Relaxed surfaces of CoCr2Se4 (C2/m)

Miller indices refer to the conventional cell with roughly a = 12.6 Å, b = 3.7 Å, c = 6.4 Å, beta = 118.9°. A slab's termination, or an adsorbate's site, needn't be the most stable one. Unless it was free, the lattice is the bulk crystal's, which may come from another functional.

A (20-1) slab (4 Co, 8 Cr and 16 Se atoms), relaxed in r2SCAN:
28
Lattice="3.6476 0 0 0 13.2322 0 0 0 23.0421" pbc="T T F"
Se 0 2.627 7.115
Se 1.824 9.243 7.115
Se 1.824 5.849 7.593
Se 0 12.465 7.593
Cr 1.824 0.956 7.654
Cr 0 7.572 7.654
Co 1.824 3.548 8.737
Co 0 10.164 8.737
Se 1.824 1.352 10.023
Se 0 7.968 10.023
Cr 1.824 6.243 10.101
Cr 0 12.859 10.101
Se 0 4.464 10.389
Se 1.824 11.08 10.389
Se 1.824 6.282 12.653
Se 0 12.898 12.653
Cr 0 4.503 12.941
Cr 1.824 11.119 12.941
Se 1.824 2.778 13.019
Se 0 9.394 13.019
Co 1.824 0.582 14.305
Co 0 7.198 14.305
Cr 1.824 3.174 15.388
Se 0 4.897 15.449
Cr 0 9.79 15.388
Se 1.824 11.513 15.449
Se 0 1.503 15.927
Se 1.824 8.119 15.927

A (20-1) slab with H added as an adsorbate (8 Co, 16 Cr, 1 H and 32 Se atoms, net moment 1 μB), relaxed in r2SCAN with the first 28 atoms held:
57
Lattice="7.2952 0 0 0 13.2322 0 0 0 23.0421" pbc="T T F"
Se 0 2.627 5.865
Se 3.648 2.627 5.865
Se 1.824 9.243 5.865
Se 5.471 9.243 5.865
Se 1.824 5.849 6.343
Se 5.471 5.849 6.343
Se 0 12.465 6.343
Se 3.648 12.465 6.343
Cr 1.824 0.956 6.404
Cr 5.471 0.956 6.404
Cr 0 7.572 6.404
Cr 3.648 7.572 6.404
Co 1.824 3.548 7.487
Co 5.471 3.548 7.487
Co 0 10.164 7.487
Co 3.648 10.164 7.487
Se 1.824 1.352 8.773
Se 5.471 1.352 8.773
Se 0 7.968 8.773
Se 3.648 7.968 8.773
Cr 1.824 6.243 8.851
Cr 5.471 6.243 8.851
Cr 0 12.859 8.851
Cr 3.648 12.859 8.851
Se 0 4.464 9.139
Se 3.648 4.464 9.139
Se 1.824 11.08 9.139
Se 5.471 11.08 9.139
Se 1.821 6.283 11.4
Se 5.47 6.285 11.401
Se 0.009 12.918 11.409
Se 3.652 12.882 11.381
Cr 3.651 4.517 11.695
Cr 7.287 4.502 11.698
Cr 1.813 11.129 11.681
Cr 5.478 11.124 11.686
Se 1.835 2.777 11.797
Se 5.46 2.769 11.782
Se -0.001 9.396 11.764
Se 3.647 9.402 11.758
Co 1.977 0.546 13.021
Co 5.341 0.593 13.022
Co 3.633 7.236 13.033
Co 0.001 7.212 13.053
Cr 3.651 9.789 14.128
Cr 7.284 9.804 14.131
Cr 1.855 3.262 14.169
Cr 5.393 3.251 14.158
Se 7.278 4.923 14.216
Se 3.628 4.968 14.217
Se 1.839 11.513 14.197
Se 5.45 11.525 14.193
Se 0.01 1.457 14.486
Se 3.623 1.553 14.743
Se 1.815 8.134 14.674
Se 5.471 8.126 14.671
H 0.049 0.961 15.868

A (20-1) slab with H added as an adsorbate (8 Co, 16 Cr, 1 H and 32 Se atoms, net moment 0.7 μB), relaxed in r2SCAN with the first 28 atoms held:
57
Lattice="7.2952 0 0 0 13.2322 0 0 0 23.0421" pbc="T T F"
Se 0 2.627 5.865
Se 3.648 2.627 5.865
Se 1.824 9.243 5.865
Se 5.471 9.243 5.865
Se 1.824 5.849 6.343
Se 5.471 5.849 6.343
Se 0 12.465 6.343
Se 3.648 12.465 6.343
Cr 1.824 0.956 6.404
Cr 5.471 0.956 6.404
Cr 0 7.572 6.404
Cr 3.648 7.572 6.404
Co 1.824 3.548 7.487
Co 5.471 3.548 7.487
Co 0 10.164 7.487
Co 3.648 10.164 7.487
Se 1.824 1.352 8.773
Se 5.471 1.352 8.773
Se 0 7.968 8.773
Se 3.648 7.968 8.773
Cr 1.824 6.243 8.851
Cr 5.471 6.243 8.851
Cr 0 12.859 8.851
Cr 3.648 12.859 8.851
Se 0 4.464 9.139
Se 3.648 4.464 9.139
Se 1.824 11.08 9.139
Se 5.471 11.08 9.139
Se 1.824 6.292 11.402
Se 5.47 6.292 11.402
Se 0 12.896 11.409
Se 3.648 12.883 11.403
Cr 0 4.521 11.688
Cr 3.647 4.517 11.681
Se 0 9.386 11.728
Cr 1.803 11.097 11.725
Cr 5.493 11.097 11.725
Se 1.823 2.785 11.754
Se 5.472 2.785 11.755
Se 3.648 9.39 11.763
Co 1.842 0.575 13.043
Co 5.454 0.575 13.043
Co 3.647 7.209 13.017
Co 0.002 7.317 13.133
Cr 1.819 3.201 14.113
Cr 5.477 3.201 14.113
Cr 3.649 9.792 14.127
Se 0.001 4.936 14.185
Se 3.648 4.918 14.184
Cr 0.001 9.813 14.237
Se 1.839 11.532 14.201
Se 5.458 11.532 14.201
Se 0 1.532 14.659
Se 3.648 1.545 14.668
Se 1.846 8.109 14.685
Se 5.453 8.108 14.684
H 0.004 9.979 15.842

A (20-1) slab with H added as an adsorbate (8 Co, 16 Cr, 1 H and 32 Se atoms, net moment 1 μB), relaxed in r2SCAN with the first 28 atoms held:
57
Lattice="7.2952 0 0 0 13.2322 0 0 0 23.0421" pbc="T T F"
Se 0 2.627 5.865
Se 3.648 2.627 5.865
Se 1.824 9.243 5.865
Se 5.471 9.243 5.865
Se 1.824 5.849 6.343
Se 5.471 5.849 6.343
Se 0 12.465 6.343
Se 3.648 12.465 6.343
Cr 1.824 0.956 6.404
Cr 5.471 0.956 6.404
Cr 0 7.572 6.404
Cr 3.648 7.572 6.404
Co 1.824 3.548 7.487
Co 5.471 3.548 7.487
Co 0 10.164 7.487
Co 3.648 10.164 7.487
Se 1.824 1.352 8.773
Se 5.471 1.352 8.773
Se 0 7.968 8.773
Se 3.648 7.968 8.773
Cr 1.824 6.243 8.851
Cr 5.471 6.243 8.851
Cr 0 12.859 8.851
Cr 3.648 12.859 8.851
Se 0 4.464 9.139
Se 3.648 4.464 9.139
Se 1.824 11.08 9.139
Se 5.471 11.08 9.139
Se 3.638 12.85 11.342
Se 1.827 6.273 11.404
Se 5.472 6.272 11.404
Se 7.286 12.949 11.452
Cr 0.006 4.489 11.706
Cr 3.647 4.492 11.71
Cr 1.814 11.117 11.689
Cr 5.494 11.124 11.684
Se 1.825 2.759 11.802
Se 5.474 2.759 11.817
Se 0.001 9.39 11.763
Se 3.651 9.401 11.769
Co 5.247 0.544 12.93
Co 2.014 0.585 12.934
Co 0 7.199 13.048
Co 3.66 7.223 13.041
Cr 0.011 9.816 14.125
Cr 3.648 9.815 14.138
Cr 1.894 3.2 14.189
Cr 5.441 3.203 14.202
Se 0.015 4.912 14.217
Se 3.665 4.937 14.195
Se 1.836 11.555 14.186
Se 5.47 11.551 14.188
Se 3.667 1.46 14.688
Se 1.827 8.146 14.669
Se 5.479 8.152 14.672
H 0.007 0.481 15.082
Se 0.014 1.933 15.348

A (20-1) slab (8 Co, 16 Cr and 32 Se atoms), relaxed in r2SCAN with the first 28 atoms held:
56
Lattice="7.2952 0 0 0 13.2322 0 0 0 23.0421" pbc="T T F"
Se 0 2.627 5.865
Se 3.648 2.627 5.865
Se 1.824 9.243 5.865
Se 5.471 9.243 5.865
Se 1.824 5.849 6.343
Se 5.471 5.849 6.343
Se 0 12.465 6.343
Se 3.648 12.465 6.343
Cr 1.824 0.956 6.404
Cr 5.471 0.956 6.404
Cr 0 7.572 6.404
Cr 3.648 7.572 6.404
Co 1.824 3.548 7.487
Co 5.471 3.548 7.487
Co 0 10.164 7.487
Co 3.648 10.164 7.487
Se 1.824 1.352 8.773
Se 5.471 1.352 8.773
Se 0 7.968 8.773
Se 3.648 7.968 8.773
Cr 1.824 6.243 8.851
Cr 5.471 6.243 8.851
Cr 0 12.859 8.851
Cr 3.648 12.859 8.851
Se 0 4.464 9.139
Se 3.648 4.464 9.139
Se 1.824 11.08 9.139
Se 5.471 11.08 9.139
Se 1.823 6.285 11.403
Se 5.472 6.285 11.403
Se 0 12.902 11.403
Se 3.647 12.9 11.402
Cr -0.001 4.506 11.69
Cr 3.647 4.507 11.69
Cr 1.823 11.122 11.689
Cr 5.472 11.122 11.689
Se 1.824 2.779 11.769
Se 5.47 2.779 11.77
Se 0 9.397 11.769
Se 3.647 9.394 11.763
Co 1.833 0.586 13.054
Co 5.464 0.587 13.058
Co 0 7.203 13.057
Co 3.646 7.203 13.051
Cr 1.82 3.176 14.137
Cr 5.472 3.176 14.139
Cr 3.647 9.792 14.132
Cr 7.294 9.793 14.139
Se 3.646 4.9 14.201
Se 7.294 4.898 14.198
Se 1.825 11.516 14.198
Se 5.47 11.516 14.198
Se 3.646 1.508 14.679
Se 7.294 1.497 14.675
Se 1.824 8.121 14.675
Se 5.471 8.122 14.675

A (20-1) slab (8 Co, 16 Cr and 32 Se atoms), relaxed in HSE06+D4 with the first 28 atoms held:
56
Lattice="7.2952 0 0 0 13.2322 0 0 0 23.0421" pbc="T T F"
Se 0 2.627 5.865
Se 3.648 2.627 5.865
Se 1.824 9.243 5.865
Se 5.471 9.243 5.865
Se 1.824 5.849 6.343
Se 5.471 5.849 6.343
Se 0 12.465 6.343
Se 3.648 12.465 6.343
Cr 1.824 0.956 6.404
Cr 5.471 0.956 6.404
Cr 0 7.572 6.404
Cr 3.648 7.572 6.404
Co 1.824 3.548 7.487
Co 5.471 3.548 7.487
Co 0 10.164 7.487
Co 3.648 10.164 7.487
Se 1.824 1.352 8.773
Se 5.471 1.352 8.773
Se 0 7.968 8.773
Se 3.648 7.968 8.773
Cr 1.824 6.243 8.851
Cr 5.471 6.243 8.851
Cr 0 12.859 8.851
Cr 3.648 12.859 8.851
Se 0 4.464 9.139
Se 3.648 4.464 9.139
Se 1.824 11.08 9.139
Se 5.471 11.08 9.139
Se 1.824 6.291 11.359
Se 5.471 6.291 11.359
Se 0 12.907 11.359
Se 3.648 12.907 11.359
Cr 0 4.515 11.641
Cr 3.648 4.515 11.641
Cr 1.824 11.131 11.641
Cr 5.471 11.131 11.641
Se 1.824 2.807 11.719
Se 5.471 2.807 11.719
Se 0 9.423 11.719
Se 3.648 9.423 11.719
Co 1.824 0.598 13.005
Co 5.471 0.598 13.005
Co 0 7.214 13.005
Co 3.648 7.214 13.005
Cr 1.824 3.217 14.103
Cr 5.471 3.217 14.103
Se 0 4.92 14.14
Se 3.648 4.92 14.14
Cr 0 9.833 14.103
Cr 3.648 9.833 14.103
Se 1.824 11.536 14.14
Se 5.471 11.536 14.14
Se 0 1.538 14.628
Se 3.648 1.538 14.628
Se 1.824 8.154 14.628
Se 5.471 8.154 14.628

A (20-1) slab with H added as an adsorbate (8 Co, 16 Cr, 1 H and 32 Se atoms, net moment 1 μB), relaxed in HSE06+D4 with the first 28 atoms held:
57
Lattice="7.2952 0 0 0 13.2322 0 0 0 23.0421" pbc="T T F"
Se 0 2.627 5.865
Se 3.648 2.627 5.865
Se 1.824 9.243 5.865
Se 5.471 9.243 5.865
Se 1.824 5.849 6.343
Se 5.471 5.849 6.343
Se 0 12.465 6.343
Se 3.648 12.465 6.343
Cr 1.824 0.956 6.404
Cr 5.471 0.956 6.404
Cr 0 7.572 6.404
Cr 3.648 7.572 6.404
Co 1.824 3.548 7.487
Co 5.471 3.548 7.487
Co 0 10.164 7.487
Co 3.648 10.164 7.487
Se 1.824 1.352 8.773
Se 5.471 1.352 8.773
Se 0 7.968 8.773
Se 3.648 7.968 8.773
Cr 1.824 6.243 8.851
Cr 5.471 6.243 8.851
Cr 0 12.859 8.851
Cr 3.648 12.859 8.851
Se 0 4.464 9.139
Se 3.648 4.464 9.139
Se 1.824 11.08 9.139
Se 5.471 11.08 9.139
Se 3.644 12.894 11.339
Se 1.823 6.275 11.356
Se 5.471 6.294 11.363
Se 7.294 12.934 11.368
Se 5.472 2.78 11.642
Cr 1.808 11.143 11.636
Cr 5.478 11.152 11.64
Cr 3.679 4.509 11.664
Cr 7.272 4.498 11.661
Se 3.644 9.444 11.714
Se 7.288 9.435 11.716
Se 1.835 2.81 11.767
Co 1.951 0.58 12.992
Co 5.309 0.672 13.005
Co 0.017 7.221 12.992
Co 3.614 7.243 12.972
Cr 1.869 3.32 14.141
Cr 3.644 9.849 14.1
Cr 7.277 9.859 14.097
Se 1.826 11.551 14.143
Se 5.446 11.575 14.135
Cr 5.412 3.303 14.163
Se 0.009 4.968 14.167
Se 3.617 5.017 14.184
Se 0.016 1.515 14.493
Se 1.807 8.195 14.621
Se 5.464 8.177 14.611
Se 3.6 1.57 14.714
H 0.111 0.951 15.844

A (20-1) slab with C added as an adsorbate (1 C, 8 Co, 16 Cr and 32 Se atoms, net moment 0.7 μB), relaxed in RPBE with the first 28 atoms held:
57
Lattice="7.373 0 0 0 13.1166 0 0 0 23.0019" pbc="T T F"
Se 1.843 6.025 5.829
Se 5.53 6.025 5.829
Se 0 12.583 5.829
Se 3.686 12.583 5.829
Se 1.843 2.66 6.272
Se 5.53 2.66 6.272
Se 0 9.218 6.272
Se 3.686 9.218 6.272
Cr 0 4.39 6.43
Cr 3.686 4.39 6.43
Cr 1.843 10.949 6.43
Cr 5.53 10.949 6.43
Co 1.843 0.395 7.472
Co 5.53 0.395 7.472
Co 0 6.953 7.472
Co 3.686 6.953 7.472
Cr 1.843 3.083 8.773
Cr 5.53 3.083 8.773
Se 0 4.819 8.779
Se 3.686 4.819 8.779
Cr 0 9.641 8.773
Cr 3.686 9.641 8.773
Se 1.843 11.378 8.779
Se 5.53 11.378 8.779
Se 0 1.326 9.123
Se 3.686 1.326 9.123
Se 1.843 7.884 9.123
Se 5.53 7.884 9.123
Se 1.843 3.118 11.371
Se 5.53 3.133 11.399
Se 3.689 9.665 11.376
Se 7.37 9.665 11.376
Cr 3.689 1.349 11.709
Cr 7.371 1.349 11.709
Cr 5.53 7.9 11.745
Se 5.53 12.719 11.697
Se 1.843 12.755 11.662
Se 0.005 6.167 11.817
Se 3.682 6.167 11.817
Cr 1.843 7.916 11.771
Co 1.843 10.64 12.903
Co 3.762 4.001 13.034
Co 7.297 4.001 13.034
Co 5.53 10.594 13.058
Cr 5.53 0.012 14.044
Cr 1.843 0.052 14.022
Se 3.721 1.75 14.21
Se 7.339 1.75 14.21
Cr 0.079 6.601 14.199
Cr 3.607 6.601 14.199
Se 1.843 8.531 14.188
Se 5.53 8.296 14.274
Se 1.843 4.414 14.575
Se 0.008 11.518 14.629
Se 3.678 11.518 14.629
Se 5.53 5.044 14.767
C 1.843 6.327 14.908

A (20-1) slab with C added as an adsorbate (1 C, 8 Co, 16 Cr and 32 Se atoms, net moment 3.6 μB), relaxed in RPBE with the first 28 atoms held:
57
Lattice="7.373 0 0 0 13.1166 0 0 0 23.0019" pbc="T T F"
Se 1.843 6.025 5.829
Se 5.53 6.025 5.829
Se 0 12.583 5.829
Se 3.686 12.583 5.829
Se 1.843 2.66 6.272
Se 5.53 2.66 6.272
Se 0 9.218 6.272
Se 3.686 9.218 6.272
Cr 0 4.39 6.43
Cr 3.686 4.39 6.43
Cr 1.843 10.949 6.43
Cr 5.53 10.949 6.43
Co 1.843 0.395 7.472
Co 5.53 0.395 7.472
Co 0 6.953 7.472
Co 3.686 6.953 7.472
Cr 1.843 3.083 8.773
Cr 5.53 3.083 8.773
Se 0 4.819 8.779
Se 3.686 4.819 8.779
Cr 0 9.641 8.773
Cr 3.686 9.641 8.773
Se 1.843 11.378 8.779
Se 5.53 11.378 8.779
Se 0 1.326 9.123
Se 3.686 1.326 9.123
Se 1.843 7.884 9.123
Se 5.53 7.884 9.123
Se 1.843 3.045 11.325
Se 5.53 3.138 11.4
Se 3.702 9.656 11.389
Se 7.358 9.656 11.389
Cr 3.7 1.342 11.709
Cr 7.36 1.342 11.709
Se 1.843 12.724 11.695
Se 5.53 12.736 11.701
Se 0.043 6.165 11.792
Se 3.644 6.165 11.792
Cr 1.843 7.925 11.752
Cr 5.53 7.894 11.767
Co 0.341 4.073 13.043
Co 3.346 4.073 13.043
Co 1.843 10.619 13.011
Co 5.53 10.669 13.052
Cr 1.843 0.095 14.028
Cr 5.53 0.142 14.038
C 1.843 4.515 13.954
Se 0.05 1.86 14.197
Se 3.637 1.86 14.197
Cr 3.731 6.667 14.165
Cr 7.328 6.667 14.165
Se 1.843 8.41 14.249
Se 5.53 8.388 14.248
Se 5.53 4.959 14.662
Se 3.702 11.612 14.663
Se 7.358 11.612 14.663
Se 1.843 5.42 15.608

A (20-1) slab with C added as an adsorbate (1 C, 8 Co, 16 Cr and 32 Se atoms, net moment 1 μB), relaxed in RPBE with the first 28 atoms held:
57
Lattice="7.373 0 0 0 13.1166 0 0 0 23.0019" pbc="T T F"
Se 1.843 6.025 5.829
Se 5.53 6.025 5.829
Se 0 12.583 5.829
Se 3.686 12.583 5.829
Se 1.843 2.66 6.272
Se 5.53 2.66 6.272
Se 0 9.218 6.272
Se 3.686 9.218 6.272
Cr 0 4.39 6.43
Cr 3.686 4.39 6.43
Cr 1.843 10.949 6.43
Cr 5.53 10.949 6.43
Co 1.843 0.395 7.472
Co 5.53 0.395 7.472
Co 0 6.953 7.472
Co 3.686 6.953 7.472
Cr 1.843 3.083 8.773
Cr 5.53 3.083 8.773
Se 0 4.819 8.779
Se 3.686 4.819 8.779
Cr 0 9.641 8.773
Cr 3.686 9.641 8.773
Se 1.843 11.378 8.779
Se 5.53 11.378 8.779
Se 0 1.326 9.123
Se 3.686 1.326 9.123
Se 1.843 7.884 9.123
Se 5.53 7.884 9.123
Se 1.84 3.147 11.388
Se 5.533 3.147 11.388
Se 3.686 9.699 11.399
Se 0 9.835 11.433
Se 0 6.032 11.53
Cr 0 1.41 11.736
Cr 3.686 1.415 11.736
Se 3.686 6.202 11.696
Cr 1.909 7.933 11.736
Cr 5.464 7.933 11.736
Se 1.857 12.782 11.766
Se 5.516 12.782 11.766
C 0 7.941 12.196
Co 3.686 4.148 13.115
Co 0 4.18 13.174
Co 1.993 10.736 13.182
Co 5.38 10.736 13.182
Cr 0 6.883 13.866
Cr 3.686 6.694 14.034
Cr 1.824 0.157 14.101
Cr 5.549 0.157 14.101
Se 3.686 1.876 14.249
Se 0 1.88 14.254
Se 1.929 8.457 14.299
Se 5.444 8.457 14.299
Se 1.817 5.127 14.657
Se 5.556 5.127 14.657
Se 0 11.601 14.7
Se 3.686 11.666 14.799

A (001) slab (4 Co, 8 Cr and 16 Se atoms, net moment 2.2 μB), relaxed in r2SCAN+rVV10 with the first 12 atoms held:
28
Lattice="6.7642 0 0 1.9459 6.9902 0 0 0 25.3154" pbc="T T F"
Se 1.558 1.449 10.978
Se 2.531 4.944 10.978
Co 3.801 2.708 11.137
Co 4.774 6.203 11.137
Se 5.071 0.471 11.296
Se 6.044 3.967 11.296
Cr 1.363 3.386 12.658
Cr 2.336 6.881 12.658
Se 3.58 2.769 13.636
Se 4.553 6.264 13.636
Se 6.849 1.859 14.155
Se 7.822 5.354 14.155
Cr 5.277 4.176 7.715
Se 7.517 3.563 8.054
Se 6.52 0.063 8.16
Se 3.984 2.499 8.638
Se 5.005 6.28 8.63
Cr 6.265 1.972 9.592
Cr 7.259 5.562 9.6
Cr 2.32 1.244 15.186
Cr 3.249 4.738 15.185
Se 4.482 0.608 16.483
Co 6.698 2.105 16.519
Co 7.42 5.264 16.468
Se 5.308 4.048 16.721
Se 2.061 3.225 16.9
Se 2.829 6.798 16.984
Cr 5.041 6.17 17.71

A (20-1) slab (6 Co, 12 Cr and 24 Se atoms), relaxed in r2SCAN+rVV10 with the first 14 atoms held:
42
Lattice="3.628 0 0 0 13.1559 0 0 0 28.4439" pbc="T T F"
Se 1.814 3.206 12.606
Se 0 9.784 12.606
Cr 0 1.412 12.928
Cr 1.814 7.99 12.928
Se 0 6.286 13.053
Se 1.814 12.864 13.053
Co 0 4.065 14.222
Co 1.814 10.643 14.222
Se 0 1.844 15.391
Se 1.814 8.422 15.391
Cr 1.814 0.14 15.516
Cr 0 6.718 15.516
Se 1.814 4.924 15.838
Se 0 11.502 15.838
Se 1.814 6.155 7.107
Se 0 12.733 7.107
Se 1.814 2.766 7.571
Se 0 9.344 7.571
Cr 0 4.488 7.653
Cr 1.814 11.066 7.653
Co 1.814 0.486 8.728
Co 0 7.064 8.728
Se 0 4.891 10.018
Se 1.814 11.469 10.018
Cr 1.814 3.163 10.066
Cr 0 9.741 10.066
Se 0 1.386 10.369
Se 1.814 7.964 10.369
Se 1.814 0.166 18.075
Se 0 6.744 18.075
Se 0 3.239 18.426
Cr 1.814 4.966 18.378
Se 1.814 9.817 18.426
Cr 0 11.544 18.378
Co 0 1.066 19.716
Co 1.814 7.644 19.716
Cr 0 3.642 20.791
Cr 1.814 10.22 20.791
Se 1.814 5.364 20.873
Se 0 11.942 20.873
Se 1.814 1.975 21.337
Se 0 8.553 21.337
